Relaxed point defects in Li2BeSi2Te2Se4 (Fdd2)

Each is one defect in a periodic cell, named by the atoms that it adds and removes. Nearby atoms may have rearranged, and its site needn't be the most stable one. Unless it was free, the lattice is the bulk crystal's, which may come from another functional.

Be in place of one Te atom (Be7Li12Se24Si12Te11, charge -4), loosely relaxed in r2SCAN:
66
Lattice="0 0 -10.0993 0 12.6199 -5.0496 12.6853 0 -5.0496" pbc="T T T"
Li 11.084 10.525 -17.719
Se 6.88 12.494 -16.854
Se 10.783 8.141 -16.662
Be 8.581 12.579 -15.423
Li 12.444 4.275 -15.204
Li 8.651 8.314 -15.209
Si 4.135 8.52 -14.991
Te 4.327 12.319 -14.628
Se 12.435 1.901 -14.196
Te 8.468 2.074 -14.247
Te 12.649 10.441 -14.245
Se 8.655 10.698 -14.158
Se 0.413 10.87 -14.176
Se 4.416 6.379 -14.038
Se 8.252 6.111 -13.92
Si 2.61 10.931 -13.04
Li 6.214 10.853 -12.933
Si 10.586 1.951 -12.847
Be 6.229 6.219 -12.838
Si 10.539 10.609 -12.845
Li 6.004 2.1 -12.584
Te 2.029 8.443 -11.759
Te 10.509 4.211 -11.711
Te 2.124 4.255 -11.694
Se 6.505 8.171 -11.652
Te 10.561 8.352 -11.686
Se 10.541 0.153 -11.488
Se 6.067 4.363 -11.489
Se 10.64 12.398 -11.465
Se 2.247 12.47 -11.27
Si 8.402 8.23 -10.362
Be 12.61 12.599 -10.399
Si 12.634 4.34 -10.332
Si 0.04 8.125 -10.324
Si 4.161 3.969 -10.137
Li 4.344 8.206 -10.101
Li 8.089 4.13 -9.996
Be 4.565 1.951 -9.247
Te 12.612 2.115 -9.187
Te 8.493 10.446 -9.189
Se 8.261 1.761 -9.056
Se 12.491 6.139 -8.982
Se 8.611 6.432 -9.004
Se 4.473 10.726 -9.049
Se 3.998 5.928 -8.896
Se 0.094 6.402 -8.841
Be 10.547 6.315 -7.873
Si 6.215 1.834 -7.84
Be 2.101 6.263 -7.802
Si 6.383 10.554 -7.794
Li 1.811 1.88 -7.554
Li 10.242 2.037 -7.527
Li 2.44 10.465 -7.486
Te 6.42 4.17 -6.708
Se 1.84 4.346 -6.569
Se 10.335 4.456 -6.564
Te 6.263 8.382 -6.576
Se 2.385 8.102 -6.515
Se 6.246 0.194 -6.221
Be 4.222 0.027 -5.28
Si 8.453 4.37 -5.238
Li 4.019 4.26 -5.147
Li 0.465 8.457 -4.923
Se 3.985 1.92 -3.996
Si 2.055 2.046 -2.779
Se 1.689 0.175 -1.637

Be in place of one Te atom (Be7Li12Se24Si12Te11, charge +3, atomic moments summing to 0.6 μB), loosely relaxed in r2SCAN:
66
Lattice="0 0 -10.0993 0 12.6199 -5.0496 12.6853 0 -5.0496" pbc="T T T"
Li 10.88 10.594 -17.546
Se 10.822 8.164 -16.62
Se 6.254 12.552 -16.523
Be 4.224 12.147 -15.739
Li 8.757 8.48 -15.056
Li 12.296 4.248 -15.047
Te 12.594 10.572 -14.313
Se 12.405 1.808 -14.127
Se 0.24 10.62 -14.121
Se 8.298 6.178 -13.954
Te 4.301 10.47 -14.031
Se 8.58 10.906 -13.993
Se 4.416 6.592 -13.947
Si 10.488 1.959 -12.867
Li 6.193 2.211 -12.761
Be 6.362 6.394 -12.84
Si 10.554 10.683 -12.828
Si 2.048 10.626 -12.748
Li 6.882 10.94 -12.034
Te 10.698 4.241 -11.76
Te 2.155 8.337 -11.658
Te 10.556 8.408 -11.722
Se 6.262 4.456 -11.593
Se 6.589 8.259 -11.584
Se 10.925 12.449 -11.478
Se 10.177 0.23 -11.449
Se 2.044 12.416 -11.39
Te 2.43 3.941 -11.18
Li 8.399 4.448 -10.256
Si 0.016 8.254 -10.285
Si 8.463 8.318 -10.29
Be 8.321 0.167 -10.211
Si 4.703 4.036 -9.98
Li 4.608 8.28 -9.976
Se 4.509 10.883 -9.378
Se 8.088 2.148 -9.2
Te 8.451 10.692 -9.244
Se 12.614 6.066 -8.852
Se 0.282 6.471 -8.918
Se 8.667 6.567 -8.893
Se 4.235 5.948 -8.758
Si 6.005 2.578 -8.34
Li 2.367 10.476 -7.92
Si 6.258 10.734 -7.935
Be 2.187 6.247 -7.759
Be 10.63 6.336 -7.828
Li 1.542 2.023 -7.376
Se 5.456 0.668 -7.254
Li 9.918 2.013 -7.331
Te 6.363 8.502 -6.732
Te 6.164 4.488 -6.622
Se 10.304 4.461 -6.595
Se 2.39 8.208 -6.625
Se 1.941 4.386 -6.515
Be 4.047 0.248 -5.517
Si 8.439 4.485 -5.313
Si 4.251 8.281 -5.322
Si 0.079 4.287 -5.176
Be 0.043 12.498 -5.154
Li 0.306 8.244 -5.08
Li 3.871 4.379 -4.911
Te 8.418 2.129 -4.325
Se 4.086 1.972 -4.094
Te 0.098 2.06 -3.905
Si 2.331 1.974 -2.657
Se 2.235 0.04 -1.319

Be in place of one Te atom (Be7Li12Se24Si12Te11, charge +1, atomic moments summing to 0.6 μB), loosely relaxed in r2SCAN:
66
Lattice="0 0 -10.0993 0 12.6199 -5.0496 12.6853 0 -5.0496" pbc="T T T"
Li 10.879 10.607 -17.729
Se 10.859 8.222 -16.643
Se 6.517 12.474 -16.512
Li 12.333 4.308 -15.23
Li 8.81 8.367 -15.053
Te 4.301 10.501 -14.264
Se 0.356 10.741 -14.171
Se 12.446 1.973 -14.07
Se 8.206 6.014 -14.105
Se 8.78 10.813 -14.08
Se 4.399 6.485 -14.012
Si 10.484 2.01 -12.874
Be 6.324 6.251 -12.922
Li 6.169 2.055 -12.772
Si 2.211 10.603 -12.834
Si 10.683 10.69 -12.811
Li 6.689 10.586 -12.55
Te 2.07 4.468 -11.864
Se 6.084 4.37 -11.655
Te 2.187 8.35 -11.675
Te 10.583 8.403 -11.718
Te 10.491 4.241 -11.65
Se 6.579 8.139 -11.63
Se 10.389 0.228 -11.496
Se 2.353 12.408 -11.513
Se 11.04 12.487 -11.465
Se 2.45 0.703 -10.989
Be 8.463 0.043 -10.365
Si 4.156 4.162 -10.415
Be 4.239 12.604 -10.363
Si 12.649 4.305 -10.284
Si 0.06 8.284 -10.287
Si 8.453 8.297 -10.332
Be 0.181 0.087 -10.159
Li 8.046 4.272 -10.005
Li 4.617 8.297 -9.917
Be 4.147 1.959 -9.75
Te 8.439 10.609 -9.264
Se 8.038 1.861 -9.154
Te 0.119 10.553 -9.133
Se 4.012 5.916 -8.962
Se 4.422 10.772 -9.023
Se 12.51 6.103 -8.914
Se 0.155 6.484 -8.928
Se 8.656 6.536 -8.942
Si 5.931 1.824 -8.144
Be 2.086 6.235 -7.846
Be 10.564 6.332 -7.808
Si 6.343 10.693 -7.795
Li 10.048 1.962 -7.537
Li 2.558 10.721 -7.215
Li 1.209 1.921 -6.96
Te 6.158 4.163 -6.894
Se 10.248 4.401 -6.666
Te 6.404 8.402 -6.698
Se 2.422 8.157 -6.633
Se 6.083 0.227 -6.49
Se 1.837 4.387 -6.546
Si 8.312 4.274 -5.442
Si 4.285 8.232 -5.314
Li 3.971 4.288 -5.118
Li 0.354 8.316 -5.101
Te 8.44 1.993 -4.309
Se 4.012 1.932 -4.085
Te 0.021 2.004 -4.097
Si 2.199 2.15 -2.723

Be in place of one Te atom (Be7Li12Se24Si12Te11, charge -1, atomic moments summing to 0.5 μB), loosely relaxed in r2SCAN:
66
Lattice="0 0 -10.0993 0 12.6199 -5.0496 12.6853 0 -5.0496" pbc="T T T"
Li 10.827 10.573 -17.612
Se 10.812 8.166 -16.6
Se 6.449 12.432 -16.518
Li 12.52 4.24 -15.202
Li 8.731 8.37 -15.093
Te 4.188 10.505 -14.275
Se 0.176 10.74 -14.177
Se 12.406 1.882 -14.072
Se 8.716 10.764 -14.144
Se 8.365 6.109 -14
Se 4.451 6.461 -13.955
Be 6.417 6.245 -12.92
Si 2.061 10.642 -12.89
Si 10.48 1.967 -12.846
Si 10.601 10.68 -12.846
Li 6.076 2.034 -12.727
Li 6.627 10.638 -12.657
Te 2.178 4.244 -11.765
Te 2.067 8.364 -11.819
Te 10.441 4.211 -11.669
Se 6.162 4.377 -11.707
Se 6.694 8.203 -11.74
Te 10.629 8.411 -11.71
Se 2.322 12.402 -11.527
Se 10.77 12.472 -11.492
Se 10.304 0.21 -11.44
Li 4.529 8.585 -10.466
Be 8.361 0.044 -10.334
Si 12.555 4.307 -10.256
Si 4.333 4.385 -10.283
Si 0.039 8.212 -10.281
Si 8.491 8.282 -10.336
Be 4.22 12.559 -10.337
Li 8.022 4.245 -10.008
Se 4.191 6.453 -9.341
Te 12.683 2.001 -9.185
Te 0.05 10.512 -9.179
Te 8.434 10.542 -9.182
Se 7.956 1.866 -9.074
Se 4.403 10.698 -9.041
Se 12.472 6.111 -8.902
Se 0.315 6.436 -8.922
Se 8.63 6.515 -8.948
Be 4.181 3.132 -8.485
Be 2.448 6.171 -8.077
Si 5.96 1.942 -7.822
Be 10.546 6.311 -7.803
Si 6.31 10.63 -7.775
Li 10.085 2.032 -7.647
Li 2.393 10.502 -7.394
Se 2.633 4.06 -7.264
Li 1.241 1.986 -6.98
Te 6.373 4.25 -6.645
Se 10.376 4.408 -6.594
Se 2.403 7.974 -6.566
Te 6.377 8.367 -6.646
Se 6.121 0.174 -6.374
Si 8.49 4.355 -5.304
Si 4.253 8.201 -5.262
Li 3.99 4.237 -5.119
Li 0.35 8.298 -5.043
Te 8.439 2.062 -4.225
Se 3.95 1.836 -4.065
Si 2.124 1.964 -2.698
Se 1.999 0.237 -1.242
Be 0.007 0.031 -0.241

Be in place of one Te atom (Be7Li12Se24Si12Te11, charge -3, atomic moments summing to 0.3 μB), loosely relaxed in r2SCAN:
66
Lattice="0 0 -10.0993 0 12.6199 -5.0496 12.6853 0 -5.0496" pbc="T T T"
Li 10.878 10.614 -17.812
Se 10.897 8.265 -16.736
Se 6.655 12.515 -16.642
Be 8.522 12.611 -15.399
Li 12.452 4.332 -15.19
Li 8.748 8.293 -15.204
Si 4.065 8.305 -14.898
Te 4.218 11.759 -14.43
Se 12.434 1.946 -14.17
Se 8.702 10.68 -14.175
Se 0.316 10.899 -14.183
Se 8.235 6.065 -13.976
Se 4.446 6.176 -14.04
Si 10.556 1.987 -12.862
Si 10.583 10.626 -12.874
Si 2.289 11.062 -12.946
Be 6.259 6.103 -12.818
Li 6.384 10.69 -12.762
Li 6.09 2.103 -12.717
Te 2.31 8.595 -12.068
Te 2.131 4.249 -11.687
Te 10.473 4.256 -11.726
Se 6.532 8.125 -11.653
Te 10.585 8.384 -11.692
Se 10.448 0.181 -11.513
Se 6.1 4.276 -11.474
Se 10.678 12.401 -11.477
Se 2.196 12.564 -11.258
Si 0.182 8.394 -10.474
Si 12.611 4.369 -10.358
Si 8.413 8.249 -10.346
Si 4.161 3.767 -10.144
Li 4.496 8.149 -10.019
Li 8.058 4.136 -9.901
Te 12.585 2.134 -9.212
Te 8.398 10.475 -9.164
Te 0.063 10.579 -9.156
Be 4.371 1.745 -9.104
Se 0.296 6.605 -9.096
Se 8.254 1.738 -8.995
Se 12.509 6.142 -8.964
Se 4.42 10.704 -9.014
Se 4.05 5.798 -8.932
Se 8.625 6.494 -8.943
Si 6.154 1.759 -7.862
Be 2.176 6.288 -7.855
Be 10.585 6.36 -7.863
Li 1.907 2.031 -7.651
Si 6.303 10.595 -7.703
Li 10.253 2.066 -7.508
Li 2.51 10.526 -7.307
Te 6.377 4.131 -6.804
Se 1.776 4.398 -6.639
Se 10.35 4.495 -6.563
Se 2.387 8.096 -6.507
Te 6.252 8.454 -6.437
Se 6.231 0.154 -6.196
Be 12.622 0.078 -5.364
Be 4.228 0.007 -5.253
Li 3.993 4.172 -5.307
Si 8.415 4.346 -5.321
Li 0.414 8.426 -4.979
Te 8.486 2.059 -4.221
Se 3.966 1.918 -4.031
Si 2.036 2.081 -2.809
Se 1.793 0.278 -1.513

Be in place of one Te atom (Be7Li12Se24Si12Te11, charge -5, atomic moments summing to 0.3 μB), loosely relaxed in r2SCAN:
66
Lattice="0 0 -10.0993 0 12.6199 -5.0496 12.6853 0 -5.0496" pbc="T T T"
Li 11.211 10.497 -17.658
Se 6.882 12.518 -16.861
Se 10.749 8.115 -16.655
Be 8.577 12.592 -15.414
Li 12.458 4.248 -15.206
Li 8.636 8.333 -15.223
Si 4.097 8.522 -15.01
Te 4.324 12.284 -14.653
Te 12.631 10.375 -14.28
Se 12.461 1.896 -14.179
Te 8.471 2.091 -14.236
Se 8.646 10.704 -14.15
Se 0.477 10.881 -14.187
Se 4.434 6.388 -14.055
Se 8.277 6.135 -13.938
Si 2.71 10.968 -13.054
Be 6.25 6.239 -12.859
Li 6.196 10.871 -12.932
Si 10.603 1.934 -12.848
Si 10.545 10.621 -12.85
Li 6.003 2.139 -12.542
Te 2.13 4.241 -11.683
Te 10.494 4.171 -11.679
Se 6.508 8.193 -11.659
Te 10.552 8.381 -11.662
Te 1.982 8.485 -11.718
Se 10.538 0.135 -11.491
Se 6.07 4.414 -11.52
Se 10.648 12.409 -11.464
Se 2.287 12.535 -11.323
Si 8.392 8.241 -10.351
Be 12.625 12.597 -10.397
Si 12.634 4.346 -10.323
Si 0.02 8.007 -10.309
Si 4.177 3.932 -10.113
Li 4.307 8.192 -10.133
Li 8.057 4.113 -10.018
Te 12.615 2.115 -9.187
Te 8.507 10.445 -9.157
Be 4.412 1.99 -9.121
Se 4.469 10.733 -9.063
Se 8.241 1.763 -9.046
Se 12.473 6.142 -8.971
Se 8.597 6.42 -9.019
Se 3.971 5.918 -8.909
Se 0.036 6.325 -8.763
Si 6.144 1.84 -7.857
Be 10.524 6.311 -7.869
Be 2.075 6.221 -7.795
Si 6.372 10.574 -7.797
Li 2.03 1.948 -7.686
Li 10.241 2.035 -7.548
Li 2.392 10.441 -7.548
Te 6.415 4.171 -6.695
Se 10.343 4.443 -6.572
Te 6.25 8.409 -6.574
Se 1.842 4.332 -6.542
Se 2.351 8.088 -6.543
Se 6.253 0.204 -6.225
Be 4.231 0.048 -5.29
Si 8.458 4.382 -5.247
Li 4.03 4.249 -5.145
Li 0.495 8.459 -4.883
Se 4.003 1.923 -3.974
Si 2.06 2.045 -2.781
Se 1.686 0.162 -1.66

Be in place of one Li atom (Be7Li11Se24Si12Te12, charge +1), relaxed in r2SCAN:
66
Lattice="0 0 -10.0993 0 12.6199 -5.0496 12.6853 0 -5.0496" pbc="T T T"
Li 10.823 10.581 -17.664
Se 10.862 8.166 -16.703
Se 6.492 12.458 -16.531
Li 12.411 4.259 -15.167
Li 8.769 8.341 -15.155
Te 8.598 2.033 -14.305
Te 4.207 10.561 -14.294
Se 0.206 10.775 -14.176
Se 8.705 10.76 -14.137
Se 12.644 1.881 -14.033
Se 8.297 6.091 -13.969
Se 4.397 6.482 -13.959
Be 6.342 6.274 -12.879
Si 2.086 10.786 -12.901
Si 10.64 1.969 -12.785
Si 10.592 10.692 -12.833
Li 6.137 2.027 -12.715
Li 6.618 10.577 -12.608
Te 2.075 4.26 -11.744
Te 10.57 4.253 -11.724
Te 10.592 8.418 -11.706
Te 2.159 8.553 -11.7
Se 6.084 4.37 -11.618
Se 6.589 8.16 -11.621
Se 10.764 12.479 -11.462
Se 10.407 0.199 -11.419
Be 8.421 0.002 -10.365
Si 4.181 4.339 -10.356
Si 12.665 4.227 -10.314
Si 0.028 8.283 -10.319
Si 8.468 8.278 -10.321
Li 8.126 4.287 -10.069
Li 4.552 8.368 -10.061
Te 0.027 10.55 -9.183
Te 8.418 10.554 -9.202
Se 8.084 1.886 -9.111
Te 12.648 1.999 -9.148
Te 4.065 2.085 -9.145
Se 4.396 10.781 -9.112
Se 12.595 6.046 -8.981
Se 0.202 6.477 -8.972
Se 4.078 6.088 -8.949
Se 8.675 6.505 -8.944
Be 2.141 6.21 -7.899
Be 10.633 6.285 -7.877
Si 6.291 10.687 -7.812
Si 6.257 1.975 -7.741
Be 1.881 2.053 -7.687
Li 10.181 2.047 -7.595
Li 2.387 10.498 -7.516
Se 1.866 4.162 -6.66
Te 6.312 8.411 -6.682
Te 6.339 4.252 -6.641
Se 10.359 4.423 -6.597
Se 2.236 0.07 -6.526
Se 2.328 8.051 -6.549
Se 6.13 0.206 -6.367
Be 4.183 0.09 -5.297
Si 8.493 4.339 -5.274
Si 4.21 8.235 -5.258
Li 3.943 4.271 -5.053
Li 0.287 8.336 -5.02
Se 3.977 1.921 -4.019
Si 2.093 1.973 -2.732
Se 1.969 0.186 -1.37
Be 0.043 0.015 -0.285

Be in place of one Si atom (Be7Li12Se24Si11Te12, charge -2), relaxed in r2SCAN:
66
Lattice="0 0 -10.0993 0 12.6199 -5.0496 12.6853 0 -5.0496" pbc="T T T"
Li 10.855 10.572 -17.708
Se 10.807 8.188 -16.678
Se 6.538 12.41 -16.496
Li 12.405 4.256 -15.173
Li 8.721 8.331 -15.132
Te 8.448 2.078 -14.286
Se 12.461 1.88 -14.156
Te 4.257 10.544 -14.237
Se 0.251 10.744 -14.168
Se 8.714 10.735 -14.157
Se 4.392 6.5 -13.974
Se 8.297 6.115 -13.941
Si 10.553 1.951 -12.881
Be 6.343 6.304 -12.883
Si 2.129 10.681 -12.85
Si 10.57 10.662 -12.845
Li 6.054 2.039 -12.588
Li 6.67 10.691 -12.528
Te 2.102 4.241 -11.738
Te 10.572 4.221 -11.741
Te 2.11 8.393 -11.742
Te 10.582 8.401 -11.698
Se 6.076 4.446 -11.611
Se 6.593 8.206 -11.632
Se 10.41 0.167 -11.518
Se 10.749 12.44 -11.475
Se 2.279 12.419 -11.444
Be 4.307 12.605 -10.414
Be 8.495 0.08 -10.328
Si 4.199 4.291 -10.277
Si 12.678 4.338 -10.334
Si 0.002 8.269 -10.323
Si 8.455 8.263 -10.308
Li 4.525 8.368 -10.104
Li 8.121 4.151 -10.046
Te 12.661 2.074 -9.198
Te 0.014 10.532 -9.184
Te 8.456 10.53 -9.188
Se 8.194 1.85 -9.1
Te 4.275 2.12 -9.116
Se 4.449 10.733 -9.069
Se 12.489 6.123 -8.959
Se 4.018 6.154 -8.983
Se 8.622 6.473 -8.958
Se 0.166 6.497 -8.942
Be 6.404 1.921 -7.801
Be 2.123 6.305 -7.845
Be 10.555 6.282 -7.839
Si 6.336 10.654 -7.782
Li 1.922 2.044 -7.649
Li 10.167 2.062 -7.624
Li 2.409 10.574 -7.551
Te 6.369 4.185 -6.733
Te 6.335 8.367 -6.682
Se 1.884 4.432 -6.566
Se 2.348 8.183 -6.558
Se 6.132 0.233 -6.455
Se 10.325 4.448 -6.548
Si 8.371 4.376 -5.307
Si 4.236 8.268 -5.256
Li 4.077 4.251 -5.13
Li 0.291 8.351 -5.039
Se 3.988 1.87 -4.053
Si 2.113 1.975 -2.761
Se 1.929 0.19 -1.391
Be 0.005 0.017 -0.284

Be in place of one Si atom (Be7Li12Se24Si11Te12, charge -1, atomic moments summing to 0.6 μB), relaxed in r2SCAN:
66
Lattice="0 0 -10.0993 0 12.6199 -5.0496 12.6853 0 -5.0496" pbc="T T T"
Li 10.849 10.563 -17.729
Se 10.813 8.183 -16.68
Se 6.543 12.412 -16.486
Li 12.367 4.269 -15.156
Li 8.736 8.33 -15.125
Se 12.439 1.884 -14.164
Te 4.264 10.551 -14.228
Se 0.266 10.748 -14.16
Se 8.724 10.738 -14.141
Se 8.261 6.079 -13.994
Se 4.389 6.498 -13.983
Si 10.542 1.938 -12.88
Be 6.331 6.291 -12.892
Si 2.138 10.665 -12.841
Si 10.591 10.655 -12.84
Li 6.068 2.042 -12.566
Li 6.718 10.645 -12.507
Te 10.554 4.212 -11.748
Te 2.101 4.251 -11.708
Te 2.119 8.384 -11.735
Te 10.587 8.386 -11.704
Se 6.077 4.444 -11.596
Se 6.591 8.186 -11.64
Se 10.418 0.154 -11.52
Se 10.781 12.437 -11.473
Se 2.285 12.428 -11.45
Be 8.508 0.059 -10.335
Si 4.207 4.333 -10.27
Si 12.667 4.325 -10.339
Si 0.008 8.271 -10.324
Si 8.458 8.26 -10.323
Li 4.53 8.379 -10.102
Li 8.134 4.176 -10.043
Te 0.024 10.536 -9.189
Te 8.435 10.554 -9.231
Se 8.222 1.855 -9.124
Te 4.249 2.12 -9.102
Se 4.453 10.753 -9.065
Se 4.03 6.164 -8.951
Se 8.625 6.486 -8.954
Se 12.494 6.095 -8.945
Se 0.172 6.502 -8.94
Be 6.47 1.922 -7.851
Be 2.116 6.316 -7.833
Be 10.555 6.278 -7.837
Si 6.341 10.66 -7.777
Li 10.206 2.043 -7.639
Li 1.854 2.051 -7.618
Li 2.409 10.59 -7.534
Te 6.322 4.198 -6.778
Te 6.344 8.369 -6.682
Se 6.032 0.254 -6.554
Se 1.873 4.435 -6.57
Se 10.302 4.423 -6.567
Se 2.353 8.197 -6.551
Be 4.254 0.013 -5.306
Si 8.356 4.324 -5.334
Si 4.245 8.273 -5.258
Li 4.046 4.27 -5.135
Li 0.298 8.341 -5.017
Te 8.419 2.046 -4.187
Te 0.001 2.056 -4.157
Se 4.005 1.902 -4.039
Si 2.123 1.991 -2.749
Se 1.981 0.223 -1.345
Be 0.026 0.015 -0.27

Si in place of one Se atom (Be6Li12Se23Si13Te12, charge -2), loosely relaxed in r2SCAN:
66
Lattice="0 0 -10.0993 0 12.6199 -5.0496 12.6853 0 -5.0496" pbc="T T T"
Li 10.876 10.585 -17.643
Se 10.822 8.206 -16.631
Se 6.552 12.409 -16.517
Li 12.527 4.234 -15.251
Li 8.74 8.352 -15.092
Te 8.434 2.108 -14.263
Te 4.276 10.501 -14.2
Se 12.403 1.898 -14.11
Se 0.252 10.735 -14.096
Se 8.724 10.758 -14.118
Se 4.427 6.482 -13.998
Se 8.312 6.158 -13.86
Si 10.519 2 -12.821
Be 6.335 6.269 -12.831
Si 2.136 10.65 -12.809
Si 10.598 10.689 -12.807
Li 5.982 2.015 -12.662
Li 6.67 10.635 -12.512
Te 2.042 4.447 -12.017
Te 10.491 4.279 -11.713
Te 2.151 8.383 -11.666
Te 10.593 8.404 -11.707
Se 6.019 4.366 -11.593
Se 6.564 8.171 -11.559
Se 10.385 0.191 -11.479
Se 2.301 12.421 -11.436
Se 10.794 12.446 -11.428
Si 3.994 4.128 -10.472
Be 8.48 0.056 -10.335
Si 12.614 4.335 -10.346
Si 0.025 8.272 -10.278
Si 8.477 8.265 -10.305
Li 8.078 4.214 -10.031
Li 4.539 8.224 -9.919
Te 3.794 1.617 -9.798
Te 12.613 2.103 -9.222
Te 8.502 10.539 -9.194
Se 8.239 1.869 -9.075
Te 0.068 10.534 -9.104
Se 4.525 10.747 -9.123
Se 12.455 6.169 -9.018
Se 4.009 5.837 -8.942
Se 0.169 6.47 -8.932
Se 8.642 6.5 -8.927
Si 6.122 2.047 -7.987
Be 2.112 6.238 -7.851
Be 10.577 6.315 -7.81
Si 6.382 10.655 -7.805
Li 1.88 1.994 -7.683
Li 10.242 2.074 -7.538
Li 2.605 10.695 -7.43
Te 6.445 4.321 -6.694
Te 6.366 8.365 -6.7
Se 1.836 4.403 -6.573
Se 2.417 8.17 -6.619
Se 6.165 0.266 -6.467
Se 10.366 4.482 -6.506
Be 4.288 0.058 -5.348
Si 4.266 8.251 -5.267
Li 4.044 4.292 -5.181
Si 8.446 4.422 -5.222
Li 0.34 8.392 -5.092
Se 3.978 1.965 -4.151
Si 2.095 2.009 -2.773
Si 2.004 0.35 -1.248
Be 0.062 0.06 -0.194

Si in place of one Te atom (Be6Li12Se24Si13Te11, charge -2), loosely relaxed in r2SCAN:
66
Lattice="0 0 -10.0993 0 12.6199 -5.0496 12.6853 0 -5.0496" pbc="T T T"
Li 10.862 10.584 -17.665
Se 10.825 8.186 -16.68
Se 6.482 12.401 -16.466
Li 12.477 4.25 -15.206
Li 8.725 8.368 -15.174
Te 4.225 10.579 -14.251
Se 12.448 1.877 -14.155
Te 8.4 2.12 -14.228
Se 8.703 10.755 -14.161
Se 0.234 10.751 -14.138
Se 8.292 6.162 -13.998
Se 4.415 6.501 -13.973
Si 10.541 1.978 -12.89
Be 6.366 6.327 -12.864
Si 2.115 10.675 -12.825
Si 10.566 10.667 -12.844
Li 6.626 10.666 -12.598
Li 5.77 2.081 -12.24
Te 2.172 4.228 -11.689
Te 10.581 4.232 -11.731
Te 2.13 8.396 -11.702
Te 10.588 8.398 -11.707
Se 6.146 4.512 -11.588
Se 6.597 8.242 -11.624
Se 10.366 0.195 -11.516
Se 2.267 12.449 -11.457
Se 10.729 12.435 -11.459
Be 8.446 0.075 -10.359
Si 0.01 8.262 -10.308
Si 8.466 8.292 -10.314
Si 4.296 4.12 -10.177
Li 8.148 4.217 -10.086
Li 4.55 8.309 -10.053
Si 4.238 2.018 -9.332
Te 12.663 2.072 -9.175
Te 0.002 10.542 -9.19
Te 8.472 10.552 -9.171
Se 8.224 1.87 -9.065
Se 4.481 10.743 -9.116
Se 4.013 6.104 -8.986
Se 12.527 6.117 -8.953
Se 8.649 6.508 -8.952
Se 0.169 6.493 -8.931
Si 6.099 1.958 -8.021
Li 2.102 2.035 -7.82
Be 2.151 6.265 -7.842
Be 10.588 6.295 -7.847
Si 6.342 10.66 -7.784
Li 2.428 10.554 -7.585
Li 10.224 2.075 -7.541
Te 6.333 4.233 -6.751
Te 6.323 8.382 -6.671
Se 1.885 4.389 -6.581
Se 2.346 8.168 -6.561
Se 6.165 0.252 -6.45
Se 10.336 4.456 -6.546
Be 4.257 0.022 -5.364
Be 12.679 0.011 -5.326
Si 0.007 4.322 -5.277
Si 8.397 4.38 -5.298
Si 4.217 8.275 -5.241
Li 4.025 4.241 -5.101
Li 0.304 8.357 -5.029
Se 3.987 1.857 -4.028
Si 2.109 1.987 -2.722
Se 1.9 0.151 -1.417

Si in place of one Te atom (Be6Li12Se24Si13Te11, charge -1, atomic moments summing to 0.3 μB), relaxed in r2SCAN:
66
Lattice="0 0 -10.0993 0 12.6199 -5.0496 12.6853 0 -5.0496" pbc="T T T"
Li 10.863 10.585 -17.684
Se 10.823 8.194 -16.678
Se 6.499 12.459 -16.503
Li 12.455 4.266 -15.204
Li 8.741 8.351 -15.155
Se 12.441 1.888 -14.153
Te 4.241 10.549 -14.247
Se 0.254 10.744 -14.148
Se 8.704 10.749 -14.15
Se 8.277 6.117 -14.002
Se 4.409 6.495 -13.994
Si 10.549 1.965 -12.872
Be 6.345 6.284 -12.88
Si 2.131 10.656 -12.834
Si 10.584 10.659 -12.848
Li 6.062 2.082 -12.639
Li 6.632 10.612 -12.599
Te 10.56 4.224 -11.719
Te 2.167 4.255 -11.728
Te 2.126 8.373 -11.73
Te 10.573 8.395 -11.712
Se 6.112 4.431 -11.603
Se 6.585 8.192 -11.627
Se 10.386 0.193 -11.487
Se 10.783 12.433 -11.473
Se 2.266 12.406 -11.433
Be 8.452 0.031 -10.367
Si 12.679 4.33 -10.318
Si 0.017 8.263 -10.318
Si 8.455 8.28 -10.314
Si 4.263 4.206 -10.215
Li 8.148 4.24 -10.089
Li 4.528 8.343 -10.072
Te 12.677 2.065 -9.181
Te 0.016 10.541 -9.196
Te 8.453 10.559 -9.194
Se 8.184 1.866 -9.105
Se 4.468 10.754 -9.091
Si 4.115 2.239 -8.979
Se 4.033 6.122 -8.968
Se 12.511 6.113 -8.943
Se 0.167 6.496 -8.935
Se 8.636 6.501 -8.947
Si 6.171 1.949 -7.934
Be 2.133 6.287 -7.854
Be 10.575 6.303 -7.843
Si 6.336 10.676 -7.778
Li 1.871 1.992 -7.639
Li 10.229 2.046 -7.572
Li 2.411 10.598 -7.541
Te 6.326 4.236 -6.734
Te 6.342 8.392 -6.68
Se 1.86 4.406 -6.586
Se 10.328 4.441 -6.57
Se 2.356 8.179 -6.571
Se 6.16 0.216 -6.433
Be 4.241 0.006 -5.345
Si 8.41 4.349 -5.307
Si 4.235 8.27 -5.267
Li 3.969 4.261 -5.102
Li 0.299 8.346 -5.039
Te 8.443 2.068 -4.188
Se 3.986 1.883 -4.063
Si 2.123 1.994 -2.732
Se 1.994 0.224 -1.33
Be 0.038 0.01 -0.264
